Relaxed crystal structures

Cs2ZrCl6 (Fm-3m), relaxed in r2SCAN+rVV10:
{"group": "Fm-3m", "cell": {"a": 10.313}, "sites": [["Cs", "8c", 0.25, 0.25, 0.25], ["Zr", "4a", 0, 0, 0], ["Cl", "24e", 0.24, 0, 0]]}

Cs2ZrF6 (P-3m1), relaxed in r2SCAN+rVV10:
{"group": "P-3m1", "cell": {"a": 6.338, "c": 4.886}, "sites": [["Cs", "2d", "1/3", "2/3", 0.7022], ["Zr", "1a", 0, 0, 0], ["F", "6i", 0.1536, 0.8464, 0.2263]]}

CsZrI2F5 (P2/m), relaxed in r2SCAN+rVV10:
{"group": "P2/m", "cell": {"a": 8.007, "b": 4.227, "c": 7.058, "beta": 92.96}, "sites": [["Cs", "1e", 0.5, 0.5, 0], ["Zr", "1a", 0, 0, 0], ["F", "1b", 0, 0.5, 0], ["F", "2m", 0.9641, 0, 0.274], ["F", "2m", 0.2473, 0, 0.0497], ["I", "2m", 0.6606, 0, 0.4479]]}

CsZrF5 (P4/m), relaxed in r2SCAN+rVV10:
{"group": "P4/m", "cell": {"a": 5.846, "c": 4.184}, "sites": [["Cs", "1a", 0, 0, 0], ["Zr", "1d", 0.5, 0.5, 0.5], ["F", "1c", 0.5, 0.5, 0], ["F", "4k", 0.2171, 0.3135, 0.5]]}

Cs2ZrI2Cl4 (I4/mmm), relaxed in r2SCAN+rVV10:
{"group": "I4/mmm", "cell": {"a": 7.818, "c": 10.369}, "sites": [["Cs", "4d", 0, 0.5, 0.25], ["Zr", "2a", 0, 0, 0], ["I", "4e", 0, 0, 0.2774], ["Cl", "8h", 0.2231, 0.2231, 0]]}

Cs2ZrI3Cl3 (R3m), relaxed in r2SCAN+rVV10:
{"group": "R3m", "cell": {"a": 7.978, "c": 18.766}, "sites": [["Cs", "3a", 0, 0, 0.254], ["Cs", "3a", 0, 0, 0.7469], ["Zr", "3a", 0, 0, -0.0052], ["I", "9b", 0.1666, 0.8334, 0.0882], ["Cl", "9b", 0.8518, 0.1482, 0.9233]]}

CsNaZrI6 (P312), relaxed in r2SCAN+rVV10:
{"group": "P312", "cell": {"a": 7.792, "c": 8.308}, "sites": [["Cs", "1f", "2/3", "1/3", 0.5], ["Na", "1c", "1/3", "2/3", 0], ["Zr", "1a", 0, 0, 0], ["I", "6l", 0.2897, -0.0176, 0.2022]]}

CsZrBrCl6 (C2/m), relaxed in r2SCAN+rVV10:
{"group": "C2/m", "cell": {"a": 11.427, "b": 7.458, "c": 8.071, "beta": 124.84}, "sites": [["Cs", "2d", 0, 0.5, 0.5], ["Zr", "2a", 0, 0, 0], ["Br", "2c", 0, 0, 0.5], ["Cl", "4i", 0.1553, 0, 0.8634], ["Cl", "8j", 0.152, 0.2302, 0.2417]]}

CsZrBrCl6 (P-1), relaxed in r2SCAN+rVV10:
{"group": "P-1", "cell": {"a": 6.744, "b": 6.929, "c": 7.727, "alpha": 97.8, "beta": 112.97, "gamma": 114.19}, "sites": [["Cs", "1a", 0, 0, 0], ["Zr", "1g", 0, 0.5, 0.5], ["Br", "1e", 0.5, 0.5, 0], ["Cl", "2i", 0.1503, 0.539, 0.2606], ["Cl", "2i", 0.239, 0.299, 0.6438], ["Cl", "2i", 0.3541, 0.8705, 0.735]]}

CsZrBrCl6 (P-1), relaxed in r2SCAN+rVV10:
{"group": "P-1", "cell": {"a": 7.847, "b": 6.242, "c": 6.036, "alpha": 93.82, "beta": 99.26, "gamma": 111.97}, "sites": [["Cs", "1h", 0.5, 0.5, 0.5], ["Zr", "1a", 0, 0, 0], ["Br", "1d", 0.5, 0, 0], ["Cl", "2i", 0.2667, 0.9047, 0.2338], ["Cl", "2i", 0.9867, 0.2231, 0.3349], ["Cl", "2i", 0.7665, 0.6431, 0.0795]]}

CsZrIBr6 (P-1), relaxed in r2SCAN+rVV10:
{"group": "P-1", "cell": {"a": 8.539, "b": 6.614, "c": 6.313, "alpha": 93.04, "beta": 101.29, "gamma": 113.19}, "sites": [["Cs", "1h", 0.5, 0.5, 0.5], ["Zr", "1a", 0, 0, 0], ["I", "1d", 0.5, 0, 0], ["Br", "2i", 0.2591, 0.9023, 0.2502], ["Br", "2i", 0.9968, 0.236, 0.3345], ["Br", "2i", 0.7637, 0.6434, 0.0836]]}

CsZrBrCl6 (P-1), relaxed in r2SCAN:
{"group": "P-1", "cell": {"a": 6.814, "b": 7.125, "c": 7.995, "alpha": 98.58, "beta": 113.85, "gamma": 112.34}, "sites": [["Cs", "1a", 0, 0, 0], ["Zr", "1g", 0, 0.5, 0.5], ["Br", "1e", 0.5, 0.5, 0], ["Cl", "2i", 0.1618, 0.5209, 0.2781], ["Cl", "2i", 0.2258, 0.2966, 0.6547], ["Cl", "2i", 0.345, 0.8554, 0.7321]]}
